Relaxed point defects in Fe3Al8 (C2/c)

Each is one defect in a periodic cell, named by the atoms that it adds and removes. Nearby atoms may have rearranged, and its site needn't be the most stable one. Unless it was free, the lattice is the bulk crystal's, which may come from another functional.

One Fe vacancy (Al64Fe23, net moment 1.5 μB), relaxed in r2SCAN:
87
Lattice="-2.1708 -6.3912 8.3079 -2.1708 6.3912 8.3079 -6.8858 0 -16.6055" pbc="T T T"
Al -6.936 0.897 -12.121
Al -7.61 -2.741 -11.314
Al -6.086 -0.743 -10.174
Al -7.375 1.353 -9.198
Fe -6.925 -2.736 -8.943
Fe -6.947 3.649 -8.926
Al -8.092 -0.841 -7.898
Fe -5.578 -0.435 -7.728
Al -5.15 1.834 -7.423
Al -8.678 2.708 -7.153
Al -8.668 -3.673 -7.133
Al -6.404 -2.384 -6.54
Al -6.445 3.939 -6.474
Al -7.182 0.684 -5.964
Al -4.901 -0.458 -5.312
Al -8.433 -1.566 -5.008
Al -8.457 5.038 -5.001
Fe -2.387 -0.446 -4.779
Fe -8.02 2.726 -4.781
Al -5.504 -3.995 -4.549
Al -5.526 2.375 -4.547
Al -9.155 0.786 -3.782
Fe -6.674 0.463 -3.53
Al -6.181 4.583 -3.252
Al -6.04 -1.725 -3.114
Al -9.86 -2.698 -2.956
Al -4.156 0.486 -2.998
Al -7.518 -3.893 -2.35
Al -1.916 -0.722 -2.33
Al -7.518 2.478 -2.344
Fe -5.109 -3.688 -2.093
Fe -5.071 2.709 -2.066
Al -8.253 -0.776 -1.848
Al -6.015 -5.922 -1.152
Al -6.015 0.488 -1.136
Al -3.918 -1.822 -0.854
Al -9.541 1.364 -0.9
Fe -3.495 0.478 -0.614
Al -6.61 -2.372 -0.371
Al -0.996 0.811 -0.394
Al -6.612 4.02 -0.395
Al -4.643 -4.021 0.397
Al -10.243 -0.815 0.421
Al -4.648 2.381 0.407
Fe -7.756 -0.47 0.608
Al -1.659 -1.382 0.934
Al -7.36 1.833 0.897
Al -5.244 5.936 1.141
Al -5.263 -0.465 1.156
Al -3.013 0.709 1.82
Fe -6.172 -2.697 2.076
Fe -0.569 0.505 2.069
Fe -6.165 3.704 2.08
Al -3.725 -2.458 2.336
Al -3.734 3.948 2.33
Al -9.366 0.779 2.378
Al -7.106 -0.461 3
Al -1.52 2.712 3.026
Al -5.03 -4.562 3.272
Al -4.975 1.837 3.335
Fe -4.577 -0.469 3.528
Al -2.072 -0.809 3.778
Al -5.717 -2.374 4.547
Al -5.693 4.033 4.539
Fe -3.224 -2.74 4.782
Fe -8.827 0.461 4.776
Fe -3.249 3.658 4.795
Al -2.78 -5.03 5.011
Al -2.692 1.4 5.124
Al -6.336 0.456 5.301
Al -4.075 -0.73 5.974
Fe -1.639 -0.517 6.236
Al -4.803 -3.918 6.497
Al -4.821 2.451 6.478
Al -2.545 -2.741 7.158
Al -2.598 3.678 7.193
Al -6.124 -1.808 7.417
Fe -5.663 0.471 7.681
Al -3.172 0.823 7.928
Fe -4.325 2.743 8.929
Fe -4.286 -3.666 8.964
Al -3.855 -1.376 9.197
Al -5.159 0.733 10.132
Fe -2.724 0.494 10.385
Al -3.639 2.729 11.302
Al -4.218 -0.851 12.058
Fe -3.828 -0.492 14.559

One Al vacancy (Al63Fe24, net moment 0.8 μB), relaxed in r2SCAN:
87
Lattice="-2.1708 -6.3912 8.3079 -2.1708 6.3912 8.3079 -6.8858 0 -16.6055" pbc="T T T"
Al -7.015 0.809 -12.075
Al -7.574 -2.712 -11.328
Al -6.157 -0.548 -10.013
Fe -6.923 -2.712 -8.938
Al -7.969 -0.63 -8.021
Al -5.392 1.809 -7.677
Fe -5.509 -0.529 -7.628
Al -8.686 -3.647 -7.164
Al -8.6 2.629 -7.228
Al -6.441 -2.457 -6.486
Al -6.435 3.928 -6.484
Al -7.134 0.683 -5.929
Al -4.892 -0.481 -5.285
Al -8.541 -1.411 -5.141
Al -8.485 5.007 -5.074
Fe -8.008 -3.659 -4.771
Fe -2.39 -0.468 -4.774
Fe -7.998 2.725 -4.783
Al -5.515 -4.035 -4.55
Al -5.506 2.372 -4.562
Al -9.147 0.802 -3.791
Fe -6.689 -5.925 -3.521
Fe -6.652 0.463 -3.517
Al -6.315 -1.87 -3.306
Al -6.289 4.567 -3.257
Al -9.759 -2.707 -3.015
Al -4.161 0.47 -2.999
Al -7.587 -4.006 -2.261
Al -1.909 -0.732 -2.335
Al -7.525 2.435 -2.326
Fe -5.093 -3.709 -2.075
Fe -5.086 2.7 -2.077
Al -8.253 -0.706 -1.805
Al -5.974 -5.974 -1.146
Al -5.988 0.463 -1.146
Al -9.575 1.399 -0.896
Al -3.908 -1.853 -0.836
Fe -9.089 -2.725 -0.621
Fe -3.483 0.46 -0.63
Al -6.59 -2.363 -0.413
Al -0.995 0.825 -0.407
Al -6.606 4.014 -0.418
Al -4.687 -4.053 0.408
Al -10.235 -0.812 0.381
Al -4.64 2.363 0.392
Fe -7.744 -0.454 0.629
Al -1.657 -1.387 0.885
Al -7.298 1.825 0.886
Al -5.251 -0.464 1.156
Al -5.246 5.93 1.168
Al -2.988 0.73 1.802
Fe -0.543 0.504 2.048
Fe -6.179 -2.704 2.054
Fe -6.155 3.683 2.079
Al -3.725 -2.473 2.303
Al -9.336 0.736 2.331
Al -3.708 3.941 2.298
Al -7.089 -0.476 3.005
Al -1.473 2.714 2.992
Al -5.006 -4.562 3.28
Al -4.996 1.835 3.293
Fe -4.569 -0.465 3.525
Al -2.086 -0.836 3.729
Al -5.745 -2.368 4.538
Al -5.749 4.027 4.559
Fe -3.245 -2.75 4.743
Fe -3.239 3.653 4.756
Al -2.752 -5.008 5.026
Al -2.735 1.373 5.064
Al -6.341 0.463 5.299
Al -4.098 -0.75 5.969
Fe -1.686 -0.573 6.159
Al -4.807 -3.929 6.466
Al -4.815 2.448 6.465
Al -2.538 -2.736 7.126
Al -2.545 3.664 7.145
Al -6.1 -1.834 7.444
Fe -5.661 0.456 7.68
Al -3.119 0.841 7.84
Fe -4.308 -3.651 8.916
Fe -4.308 2.727 8.895
Al -3.8 -1.363 9.145
Al -5.146 0.731 10.106
Fe -2.7 0.504 10.336
Al -3.603 2.729 11.262
Al -4.254 -0.818 12.052
Fe -3.81 -0.482 14.514
